Relaxed structures from a DFT study of Zr in place of Ti at the 180° domain wall on (100) in tetragonal PbTiO3

They can include metastable forms and reference structures, such as a clean host or a free molecule. Learned potentials proposed many of the starting structures, and made any amorphous part.

The defect with the wall at one place (O243Pb81Ti80Zr), relaxed in r2SCAN+rVV10:
405
Lattice="12.3987 0 0 0 11.7158 0 0.0004 0.0001 35.1343" pbc="T T T"
Pb 4.102 0.198 0.001
Pb 8.236 0.199 0.001
Pb 12.369 0.199 0.001
O 2.031 1.866 0.004
O 6.164 1.867 0.004
O 10.297 1.867 0.004
Pb 4.102 4.104 0.002
Pb 8.236 4.104 0.001
Pb 12.37 4.104 0.001
O 2.031 5.772 0.004
O 6.164 5.772 0.004
O 10.297 5.772 0.004
Pb 4.102 8.009 0.002
Pb 8.236 8.009 0.002
Pb 12.368 8.009 0.002
O 2.031 9.677 0.004
O 6.164 9.677 0.004
O 10.297 9.677 0.004
O 0.071 1.919 1.924
O 4.204 1.919 1.923
O 8.337 1.919 1.923
Ti 1.883 2.01 1.946
Ti 6.016 2.01 1.945
Ti 10.149 2.01 1.945
O 0.071 5.824 1.923
O 4.204 5.825 1.923
O 8.337 5.824 1.923
Ti 1.883 5.915 1.946
Ti 6.016 5.915 1.946
Ti 10.149 5.915 1.946
O 0.071 9.729 1.923
O 4.204 9.73 1.923
O 8.337 9.729 1.923
Ti 1.883 9.82 1.946
Ti 6.016 9.82 1.946
Ti 10.149 9.82 1.946
O 2.143 3.879 1.966
O 6.276 3.88 1.966
O 10.409 3.879 1.966
O 2.143 7.785 1.966
O 6.276 7.785 1.966
O 10.409 7.785 1.966
O 2.143 11.69 1.966
O 6.276 11.69 1.966
O 10.409 11.69 1.966
Pb 3.766 0.036 3.901
Pb 7.899 0.035 3.9
Pb 12.032 0.036 3.9
O 2.183 1.924 3.904
O 6.316 1.924 3.904
O 10.449 1.924 3.904
Pb 3.765 3.94 3.901
Pb 7.899 3.941 3.9
Pb 12.032 3.941 3.9
O 2.183 5.829 3.904
O 6.316 5.83 3.904
O 10.449 5.83 3.904
Pb 3.766 7.845 3.901
Pb 7.899 7.846 3.901
Pb 12.031 7.846 3.9
O 2.183 9.734 3.903
O 6.316 9.735 3.904
O 10.449 9.734 3.904
Ti 1.862 9.77 5.85
O 0.089 1.933 5.852
O 4.224 1.933 5.851
O 8.356 1.934 5.852
Ti 1.862 1.959 5.852
Ti 5.996 1.96 5.851
Ti 10.128 1.96 5.851
O 2.185 3.89 5.851
O 6.319 3.891 5.852
O 10.451 3.89 5.852
O 0.09 5.838 5.852
O 4.223 5.839 5.851
O 8.356 5.838 5.853
Ti 1.862 5.864 5.852
Ti 5.995 5.865 5.851
Ti 10.129 5.865 5.852
O 2.185 7.795 5.852
O 6.318 7.796 5.852
O 10.45 7.795 5.852
O 0.09 9.744 5.852
O 4.223 9.744 5.85
O 8.355 9.744 5.852
Ti 5.995 9.77 5.851
Ti 10.128 9.771 5.851
O 2.185 11.701 5.851
O 6.319 11.701 5.853
O 10.45 11.701 5.851
Pb 3.766 0.036 7.799
Pb 7.901 0.034 7.798
Pb 12.03 0.035 7.8
O 2.185 1.924 7.799
O 6.318 1.925 7.802
O 10.448 1.924 7.801
Pb 3.765 3.938 7.8
Pb 7.902 3.942 7.797
Pb 12.032 3.941 7.803
O 2.185 5.828 7.798
O 6.317 5.829 7.801
O 10.45 5.828 7.8
Pb 3.765 7.845 7.801
Pb 7.902 7.847 7.799
Pb 12.031 7.847 7.8
O 2.186 9.736 7.797
O 6.316 9.736 7.8
O 10.449 9.736 7.797
O 2.151 3.879 9.734
O 6.285 3.88 9.743
O 10.407 3.879 9.739
O 2.142 7.783 9.732
O 6.279 7.785 9.739
O 10.408 7.785 9.735
O 2.146 11.692 9.737
O 6.281 11.691 9.742
O 10.409 11.69 9.738
O 0.071 1.921 9.781
O 4.211 1.921 9.785
O 8.338 1.919 9.784
Ti 1.882 2.008 9.76
Ti 6.022 2.009 9.756
Ti 10.151 2.012 9.758
O 0.07 5.82 9.781
O 4.209 5.822 9.784
O 8.339 5.824 9.781
Ti 1.881 5.915 9.757
Ti 6.02 5.916 9.757
Ti 10.152 5.916 9.759
O 0.068 9.732 9.775
O 4.208 9.731 9.784
O 8.337 9.729 9.774
Ti 1.879 9.821 9.752
Ti 6.019 9.821 9.756
Ti 10.15 9.82 9.757
Pb 4.102 0.201 11.697
Pb 8.235 0.194 11.695
Pb 12.357 0.205 11.704
O 2.04 1.876 11.698
O 6.174 1.867 11.706
O 10.3 1.863 11.704
Pb 4.085 4.103 11.684
Pb 8.226 4.102 11.684
Pb 12.373 4.11 11.716
O 2.037 5.76 11.696
O 6.177 5.772 11.704
O 10.296 5.773 11.703
Pb 4.106 8.013 11.704
Pb 8.233 8.011 11.694
Pb 12.372 8.01 11.704
O 2.028 9.671 11.684
O 6.177 9.676 11.7
O 10.285 9.677 11.698
O 4.003 1.922 13.628
O 8.138 1.918 13.622
O 12.251 1.911 13.632
Ti 2.194 2.014 13.646
Ti 6.328 2.012 13.641
Ti 10.43 2.014 13.646
O 1.919 3.881 13.649
O 4.004 5.823 13.623
O 8.136 5.824 13.624
O 12.249 5.828 13.629
Ti 2.197 5.908 13.647
Ti 6.327 5.908 13.64
Ti 10.43 5.916 13.644
O 1.915 7.772 13.64
O 3.999 9.731 13.607
O 8.138 9.73 13.617
O 12.248 9.727 13.594
Ti 2.184 9.828 13.622
Ti 6.326 9.819 13.643
Ti 10.439 9.819 13.641
O 1.919 11.701 13.648
O 6.07 3.88 13.674
O 10.186 3.878 13.67
O 6.06 7.783 13.668
O 10.189 7.785 13.674
O 6.06 11.691 13.671
O 10.19 11.688 13.672
Pb 0.271 7.788 15.547
O 1.849 9.723 15.521
Pb 4.471 0.041 15.603
Pb 8.566 0.019 15.624
Pb 0.263 0.099 15.559
O 1.881 1.948 15.602
O 6.027 1.926 15.613
O 10.152 1.922 15.612
Pb 0.289 3.939 15.605
Pb 4.448 3.936 15.612
Pb 8.564 3.94 15.614
O 1.885 5.816 15.602
O 6.027 5.831 15.613
O 10.149 5.831 15.613
Pb 4.474 7.835 15.605
Pb 8.56 7.859 15.627
O 6.055 9.733 15.599
O 10.154 9.737 15.614
O 6.047 -0.001 17.569
O 1.842 0.08 17.57
O 8.119 1.942 17.564
Ti 2.21 1.973 17.566
O 3.983 1.951 17.563
Ti 6.349 1.955 17.566
Ti 10.458 1.957 17.567
O 12.224 1.964 17.562
O 1.862 3.894 17.57
O 6.026 3.891 17.57
O 10.129 3.892 17.57
Ti 2.209 5.828 17.565
O 3.983 5.828 17.565
O 8.119 5.834 17.564
O 12.226 5.816 17.564
Ti 6.348 5.854 17.565
Ti 10.46 5.853 17.564
O 1.841 7.71 17.572
O 6.049 7.781 17.571
O 10.147 7.798 17.571
O 4.136 9.74 17.562
O 8.113 9.744 17.564
O 12.242 9.748 17.564
Zr 2.174 9.759 17.567
Ti 6.315 9.765 17.566
Ti 10.469 9.761 17.566
O 10.146 11.701 17.571
Pb 4.47 0.003 19.536
O 6.023 1.937 19.526
O 10.148 1.937 19.527
O 1.881 1.958 19.537
Pb 0.292 3.901 19.533
Pb 4.444 3.901 19.523
Pb 8.566 3.903 19.523
O 1.881 5.826 19.538
O 6.024 5.841 19.527
O 10.147 5.845 19.527
Pb 4.471 7.8 19.53
Pb 8.565 7.821 19.511
O 6.049 9.748 19.54
O 10.151 9.749 19.526
Pb 8.566 11.698 19.514
Pb 0.27 0.051 19.585
Pb 0.272 7.749 19.583
O 1.848 9.749 19.617
Ti 2.213 1.948 21.485
O 3.982 1.941 21.482
Ti 6.347 1.947 21.485
O 8.114 1.942 21.485
Ti 10.456 1.945 21.484
O 12.232 1.934 21.477
O 1.88 3.893 21.5
O 6.022 3.892 21.48
O 10.145 3.893 21.483
Ti 2.214 5.843 21.484
O 3.982 5.842 21.483
Ti 6.346 5.845 21.484
O 8.114 5.842 21.486
Ti 10.457 5.847 21.482
O 12.232 5.852 21.478
O 1.879 7.789 21.505
O 6.021 7.797 21.483
O 10.146 7.798 21.482
Ti 2.208 9.753 21.512
O 3.981 9.751 21.497
Ti 6.348 9.753 21.485
O 8.117 9.751 21.493
Ti 10.463 9.753 21.488
O 12.228 9.751 21.512
O 1.878 11.714 21.503
O 6.02 11.705 21.481
O 10.146 11.705 21.481
O 1.882 1.947 23.441
O 6.02 1.94 23.433
O 10.147 1.94 23.437
Pb 0.303 3.896 23.437
Pb 4.436 3.896 23.436
Pb 8.565 3.896 23.442
O 1.882 5.839 23.442
O 6.02 5.844 23.434
O 10.146 5.845 23.437
Pb 0.297 7.796 23.444
Pb 4.438 7.802 23.434
Pb 8.566 7.803 23.438
O 6.021 9.751 23.439
O 10.14 9.751 23.442
Pb 0.297 11.71 23.445
Pb 4.438 11.705 23.435
Pb 8.566 11.704 23.439
O 1.875 9.751 23.455
Ti 2.208 1.943 25.387
O 3.978 1.942 25.386
Ti 6.339 1.942 25.389
O 8.108 1.941 25.39
Ti 10.47 1.943 25.389
O 12.24 1.941 25.391
O 1.882 3.893 25.394
O 6.017 3.893 25.387
O 10.147 3.893 25.39
Ti 2.208 5.847 25.386
O 3.978 5.844 25.387
Ti 6.339 5.848 25.388
O 8.108 5.845 25.39
Ti 10.47 5.848 25.389
O 12.24 5.845 25.391
O 1.884 7.797 25.393
O 6.017 7.798 25.388
O 10.147 7.798 25.39
Ti 2.207 9.753 25.395
O 3.978 9.751 25.389
Ti 6.338 9.753 25.39
O 8.108 9.751 25.393
Ti 10.47 9.753 25.391
O 12.238 9.751 25.395
O 1.884 11.705 25.393
O 6.016 11.704 25.388
O 10.147 11.705 25.39
O 1.883 1.939 27.341
O 6.015 1.939 27.338
O 10.147 1.939 27.34
Pb 0.303 3.9 27.336
Pb 4.434 3.899 27.337
Pb 8.567 3.899 27.34
O 1.883 5.844 27.341
O 6.015 5.844 27.338
O 10.146 5.844 27.34
Pb 0.301 7.803 27.339
Pb 4.434 7.804 27.338
Pb 8.566 7.804 27.339
O 1.882 9.749 27.343
O 6.013 9.75 27.34
O 10.145 9.749 27.341
Pb 0.301 11.712 27.339
Pb 4.434 11.71 27.338
Pb 8.566 11.709 27.339
O 3.977 1.938 29.294
O 8.108 1.938 29.295
O 12.242 1.937 29.295
Ti 2.206 1.951 29.29
Ti 6.338 1.951 29.291
Ti 10.471 1.951 29.291
O 1.883 3.892 29.29
O 6.015 3.892 29.288
O 10.148 3.892 29.289
O 3.977 5.843 29.294
O 8.108 5.843 29.295
O 12.242 5.843 29.295
Ti 2.206 5.856 29.29
Ti 6.338 5.856 29.291
Ti 10.471 5.856 29.291
O 1.883 7.798 29.29
O 6.015 7.797 29.288
O 10.148 7.797 29.289
O 3.976 9.748 29.295
O 8.108 9.748 29.295
O 12.242 9.748 29.295
Ti 2.205 9.761 29.293
Ti 6.337 9.761 29.292
Ti 10.471 9.761 29.292
O 1.883 11.703 29.29
O 6.015 11.703 29.288
O 10.148 11.703 29.289
Pb 0.301 0.031 31.237
Pb 4.434 0.03 31.238
Pb 8.566 0.03 31.238
O 1.884 1.927 31.238
O 6.016 1.927 31.238
O 10.149 1.927 31.238
Pb 0.301 3.936 31.237
Pb 4.433 3.936 31.237
Pb 8.566 3.936 31.238
O 1.883 5.831 31.238
O 6.016 5.832 31.238
O 10.149 5.832 31.238
Pb 0.301 7.84 31.238
Pb 4.433 7.841 31.238
Pb 8.566 7.841 31.238
O 1.883 9.737 31.239
O 6.016 9.738 31.238
O 10.148 9.737 31.238
O 3.995 1.921 33.221
O 8.127 1.921 33.221
O 12.26 1.921 33.221
Ti 2.183 2.01 33.196
Ti 6.316 2.01 33.196
Ti 10.449 2.009 33.196
O 1.922 3.88 33.177
O 6.054 3.88 33.177
O 10.187 3.88 33.177
O 3.995 5.826 33.22
O 8.127 5.825 33.22
O 12.26 5.825 33.22
Ti 2.183 5.915 33.196
Ti 6.316 5.915 33.196
Ti 10.449 5.914 33.196
O 1.922 7.785 33.177
O 6.054 7.786 33.176
O 10.187 7.785 33.176
O 3.994 9.731 33.221
O 8.127 9.731 33.221
O 12.26 9.731 33.221
Ti 2.183 9.82 33.197
Ti 6.316 9.82 33.197
Ti 10.449 9.82 33.196
O 1.921 11.691 33.177
O 6.054 11.691 33.177
O 10.187 11.691 33.177

The defect with the wall at one place (O243Pb81Ti80Zr), relaxed in r2SCAN+rVV10:
405
Lattice="12.3987 0 0 0 11.7158 0 0.0004 0.0001 35.1343" pbc="T T T"
Pb 4.1 0.198 0.003
Pb 8.235 0.198 0.001
Pb 12.37 0.198 0
O 2.032 1.868 0.004
O 6.166 1.867 0.004
O 10.298 1.868 0.004
Pb 4.099 4.103 0.003
Pb 8.234 4.103 0.002
Pb 12.371 4.103 0
O 2.032 5.772 0.004
O 6.166 5.773 0.004
O 10.298 5.773 0.004
Pb 4.101 8.008 0.003
Pb 8.235 8.008 0.002
Pb 12.37 8.008 0
O 2.032 9.678 0.003
O 6.166 9.678 0.004
O 10.298 9.678 0.004
O 0.072 1.92 1.923
O 4.205 1.92 1.922
O 8.338 1.92 1.923
Ti 1.883 2.009 1.946
Ti 6.017 2.01 1.944
Ti 10.15 2.01 1.944
O 0.072 5.826 1.923
O 4.205 5.826 1.922
O 8.339 5.825 1.923
Ti 1.883 5.915 1.946
Ti 6.017 5.915 1.945
Ti 10.15 5.915 1.944
O 0.072 9.731 1.923
O 4.205 9.731 1.922
O 8.339 9.731 1.923
Ti 1.883 9.82 1.945
Ti 6.017 9.82 1.944
Ti 10.15 9.82 1.944
O 2.144 3.88 1.965
O 6.278 3.88 1.966
O 10.41 3.88 1.967
O 2.144 7.786 1.964
O 6.278 7.785 1.966
O 10.41 7.785 1.966
O 2.144 11.691 1.965
O 6.278 11.691 1.966
O 10.41 11.691 1.967
Pb 3.767 0.032 3.901
Pb 7.902 0.032 3.899
Pb 12.035 0.032 3.9
O 2.184 1.926 3.903
O 6.318 1.926 3.903
O 10.451 1.926 3.904
Pb 3.766 3.936 3.902
Pb 7.901 3.937 3.899
Pb 12.035 3.937 3.9
O 2.184 5.832 3.903
O 6.318 5.831 3.903
O 10.451 5.832 3.904
Pb 3.767 7.841 3.901
Pb 7.901 7.841 3.899
Pb 12.035 7.842 3.9
O 2.184 9.737 3.902
O 6.318 9.737 3.903
O 10.451 9.737 3.904
O 0.091 1.937 5.848
O 4.226 1.937 5.846
O 8.361 1.938 5.847
Ti 5.996 1.952 5.848
Ti 10.132 1.953 5.849
O 0.092 5.842 5.849
O 4.226 5.843 5.846
O 8.361 5.842 5.848
Ti 5.996 5.858 5.848
Ti 10.132 5.857 5.849
O 0.092 9.747 5.847
O 4.226 9.747 5.845
O 8.361 9.747 5.846
Ti 1.863 9.763 5.849
Ti 5.997 9.763 5.847
Ti 10.132 9.763 5.848
Ti 1.863 1.952 5.851
O 2.185 3.892 5.851
O 6.321 3.892 5.853
O 10.454 3.892 5.854
Ti 1.863 5.858 5.852
O 2.186 7.797 5.851
O 6.321 7.797 5.852
O 10.454 7.797 5.856
O 2.185 11.703 5.851
O 6.321 11.703 5.852
O 10.454 11.703 5.855
Pb 3.765 0.002 7.801
Pb 7.903 0.001 7.794
Pb 12.036 0.001 7.8
O 2.185 1.937 7.799
O 6.324 1.937 7.8
O 10.455 1.939 7.805
Pb 3.764 3.905 7.803
Pb 7.901 3.906 7.796
Pb 12.037 3.906 7.802
O 2.187 5.842 7.8
O 6.324 5.842 7.801
O 10.455 5.84 7.804
Pb 3.766 7.809 7.801
Pb 7.903 7.809 7.796
Pb 12.036 7.81 7.799
O 2.188 9.747 7.798
O 6.325 9.746 7.799
O 10.456 9.749 7.802
O 4.228 1.936 9.749
Ti 5.997 1.952 9.748
O 2.186 3.891 9.742
O 6.323 3.891 9.748
O 2.186 7.796 9.746
O 4.233 9.748 9.747
O 8.363 9.748 9.75
Ti 1.862 9.762 9.75
Ti 6.002 9.762 9.745
Ti 10.133 9.762 9.749
O 2.186 11.704 9.744
O 6.326 11.703 9.748
O 0.09 1.938 9.762
O 8.364 1.938 9.757
Ti 1.862 1.953 9.758
Ti 10.135 1.954 9.753
O 10.457 3.892 9.761
O 0.092 5.841 9.761
O 4.228 5.843 9.751
O 8.363 5.84 9.758
Ti 1.865 5.857 9.758
Ti 5.997 5.856 9.751
Ti 10.134 5.855 9.753
O 6.325 7.796 9.751
O 10.454 7.797 9.752
O 0.091 9.749 9.756
O 10.455 11.703 9.756
Pb 3.769 0.03 11.696
Pb 7.907 0.033 11.685
Pb 12.032 0.032 11.698
O 2.185 1.932 11.697
O 6.323 1.925 11.699
O 10.45 1.924 11.71
Pb 3.766 3.934 11.705
Pb 7.904 3.936 11.69
Pb 12.038 3.936 11.712
O 2.188 5.823 11.696
O 6.323 5.829 11.698
O 10.454 5.839 11.707
Pb 3.773 7.839 11.7
Pb 7.904 7.834 11.694
Pb 12.032 7.828 11.696
O 2.198 9.742 11.682
O 6.336 9.739 11.694
O 10.443 9.738 11.704
O 2.161 3.88 13.625
O 6.286 3.877 13.64
O 10.4 3.886 13.642
O 2.156 7.779 13.607
O 6.277 7.779 13.636
Ti 1.874 9.814 13.64
Ti 6.045 9.825 13.646
O 2.164 11.703 13.626
O 6.288 11.693 13.646
O 0.076 1.922 13.697
O 4.224 1.916 13.686
O 8.329 1.922 13.682
Ti 1.885 2.004 13.667
Ti 6.043 2.013 13.657
Ti 10.131 2.013 13.662
O 0.085 5.837 13.696
O 4.218 5.814 13.681
O 8.335 5.824 13.678
Ti 1.894 5.917 13.667
Ti 6.033 5.911 13.661
Ti 10.133 5.888 13.667
O 10.443 7.787 13.657
O 0.067 9.734 13.682
O 4.237 9.735 13.663
O 8.338 9.73 13.676
Ti 10.138 9.817 13.651
O 10.421 11.693 13.655
Pb 4.09 0.207 15.534
Pb 12.191 7.936 15.516
O 2.117 9.68 15.514
Pb 8.213 0.182 15.645
Pb 12.246 0.219 15.578
O 2.076 1.916 15.604
O 6.174 1.867 15.613
O 10.299 1.861 15.604
Pb 4.087 4.093 15.565
Pb 8.224 4.096 15.643
O 2.059 5.744 15.61
O 6.177 5.767 15.61
O 10.317 5.797 15.606
Pb 4.161 8.02 15.571
O 6.197 9.666 15.598
O 10.312 9.676 15.607
Pb 12.39 4.09 15.657
Pb 8.2 8.031 15.665
O 8.128 1.915 17.529
O 12.228 1.962 17.537
O 8.136 5.818 17.531
O 4.14 9.695 17.527
O 8.127 9.719 17.529
O 12.254 9.744 17.537
O 1.891 0.092 17.609
O 4.017 1.94 17.556
Ti 2.209 1.998 17.554
Ti 6.31 2.012 17.554
Ti 10.426 2.017 17.575
O 1.891 3.889 17.594
O 6.083 3.875 17.592
O 10.148 3.885 17.566
O 4.016 5.799 17.553
O 12.238 5.794 17.55
Ti 2.206 5.862 17.558
Ti 6.316 5.907 17.555
Ti 10.434 5.904 17.573
O 1.903 7.705 17.616
O 6.094 7.764 17.584
O 10.194 7.787 17.576
Zr 2.119 9.784 17.561
Ti 6.265 9.835 17.562
Ti 10.436 9.818 17.575
O 6.084 11.695 17.586
O 10.184 11.69 17.567
Pb 4.455 0.044 19.543
Pb 8.553 0.024 19.526
O 6.024 1.919 19.531
O 10.143 1.927 19.525
Pb 0.306 3.925 19.53
Pb 4.442 3.933 19.521
Pb 8.55 3.944 19.532
O 6.028 5.829 19.532
O 10.142 5.833 19.528
Pb 4.462 7.833 19.519
Pb 8.55 7.862 19.513
O 6.044 9.734 19.538
O 10.148 9.742 19.523
Pb 0.277 0.093 19.586
O 1.883 1.962 19.552
O 1.887 5.814 19.551
Pb 0.281 7.765 19.59
O 1.857 9.741 19.625
O 1.879 -0.001 21.508
O 3.986 1.935 21.479
O 8.113 1.936 21.477
O 12.227 1.933 21.479
Ti 2.215 1.957 21.486
Ti 6.342 1.956 21.483
Ti 10.452 1.957 21.489
O 1.884 3.895 21.516
O 6.024 3.89 21.484
O 10.138 3.893 21.483
Ti 2.218 5.849 21.486
O 3.988 5.839 21.486
O 8.112 5.84 21.48
Ti 6.341 5.856 21.48
Ti 10.453 5.858 21.484
O 12.228 5.855 21.478
O 1.879 7.788 21.511
O 6.022 7.796 21.488
O 10.141 7.799 21.479
O 3.984 9.748 21.497
O 8.112 9.75 21.481
O 12.226 9.75 21.509
Ti 2.209 9.761 21.512
Ti 6.34 9.761 21.484
Ti 10.462 9.763 21.489
O 6.015 11.702 21.482
O 10.14 11.705 21.479
Pb 0.298 0.001 23.446
O 1.88 1.944 23.446
O 6.02 1.937 23.435
O 10.143 1.939 23.436
Pb 0.304 3.902 23.439
Pb 4.438 3.903 23.439
Pb 8.561 3.905 23.445
O 1.88 5.841 23.447
O 6.019 5.842 23.436
O 10.142 5.845 23.436
Pb 0.298 7.801 23.446
Pb 4.438 7.807 23.435
Pb 8.563 7.81 23.438
O 6.022 9.75 23.44
O 10.136 9.751 23.439
Pb 4.438 11.71 23.439
Pb 8.563 11.71 23.441
O 1.872 9.751 23.458
Ti 2.207 1.945 25.387
O 3.978 1.942 25.389
Ti 6.338 1.944 25.389
O 8.108 1.941 25.39
Ti 10.467 1.945 25.391
O 12.237 1.942 25.392
O 1.881 3.894 25.396
O 6.017 3.893 25.388
O 10.144 3.894 25.388
Ti 2.208 5.849 25.387
O 3.978 5.843 25.388
O 8.108 5.845 25.39
O 12.237 5.846 25.392
Ti 6.338 5.85 25.388
Ti 10.468 5.851 25.39
O 1.884 7.798 25.397
O 6.016 7.798 25.389
O 10.145 7.799 25.389
Ti 2.207 9.755 25.396
O 3.977 9.751 25.391
Ti 6.338 9.755 25.39
O 8.107 9.751 25.393
Ti 10.467 9.755 25.392
O 12.236 9.752 25.396
O 1.883 11.706 25.397
O 6.016 11.704 25.39
O 10.144 11.705 25.389
O 1.881 1.94 27.343
O 6.015 1.94 27.339
O 10.146 1.94 27.34
Pb 0.302 3.901 27.337
Pb 4.434 3.901 27.338
Pb 8.565 3.902 27.341
O 1.881 5.844 27.343
O 6.014 5.844 27.339
O 10.145 5.845 27.34
Pb 0.301 7.805 27.339
Pb 4.434 7.806 27.338
Pb 8.565 7.807 27.34
O 6.013 9.749 27.341
O 1.88 9.75 27.345
O 10.144 9.75 27.341
Pb 0.301 11.713 27.339
Pb 4.433 11.712 27.339
Pb 8.565 11.712 27.34
O 3.977 1.938 29.295
O 8.108 1.938 29.295
O 12.241 1.938 29.296
Ti 2.205 1.952 29.29
Ti 6.338 1.952 29.292
Ti 10.47 1.952 29.293
O 1.882 3.893 29.292
O 6.015 3.893 29.289
O 10.147 3.893 29.289
O 3.977 5.843 29.295
O 8.108 5.843 29.295
O 12.241 5.844 29.296
Ti 2.206 5.857 29.29
Ti 6.337 5.857 29.292
Ti 10.47 5.857 29.292
O 1.882 7.798 29.291
O 6.015 7.798 29.289
O 10.147 7.798 29.289
O 3.976 9.748 29.296
O 8.108 9.749 29.295
O 12.241 9.749 29.297
Ti 2.205 9.762 29.293
Ti 6.337 9.762 29.292
Ti 10.47 9.762 29.293
O 1.882 11.704 29.291
O 6.015 11.704 29.289
O 10.147 11.704 29.289
Pb 0.301 0.032 31.237
Pb 4.433 0.031 31.238
Pb 8.566 0.031 31.238
O 1.883 1.927 31.239
O 6.016 1.927 31.238
O 10.149 1.927 31.238
Pb 0.301 3.936 31.236
Pb 4.433 3.937 31.237
Pb 8.566 3.937 31.238
O 1.883 5.833 31.239
O 6.016 5.832 31.238
O 10.149 5.833 31.238
Pb 0.301 7.841 31.237
Pb 4.433 7.841 31.238
Pb 8.566 7.842 31.238
O 1.883 9.738 31.239
O 6.016 9.738 31.238
O 10.148 9.738 31.238
O 3.995 1.921 33.22
O 8.128 1.921 33.22
O 12.26 1.921 33.221
Ti 2.184 2.01 33.195
Ti 6.316 2.01 33.196
Ti 10.449 2.01 33.197
O 1.922 3.881 33.178
O 6.055 3.881 33.176
O 10.188 3.881 33.177
O 3.995 5.827 33.22
O 8.128 5.826 33.22
O 12.26 5.827 33.221
Ti 2.184 5.915 33.195
Ti 6.316 5.915 33.196
Ti 10.449 5.915 33.197
O 1.922 7.786 33.178
O 6.055 7.786 33.176
O 10.188 7.786 33.177
O 3.995 9.732 33.22
O 8.128 9.732 33.22
O 12.26 9.732 33.221
Ti 2.184 9.82 33.196
Ti 6.316 9.82 33.196
Ti 10.449 9.82 33.196
O 1.922 11.692 33.178
O 6.055 11.691 33.176
O 10.188 11.692 33.177
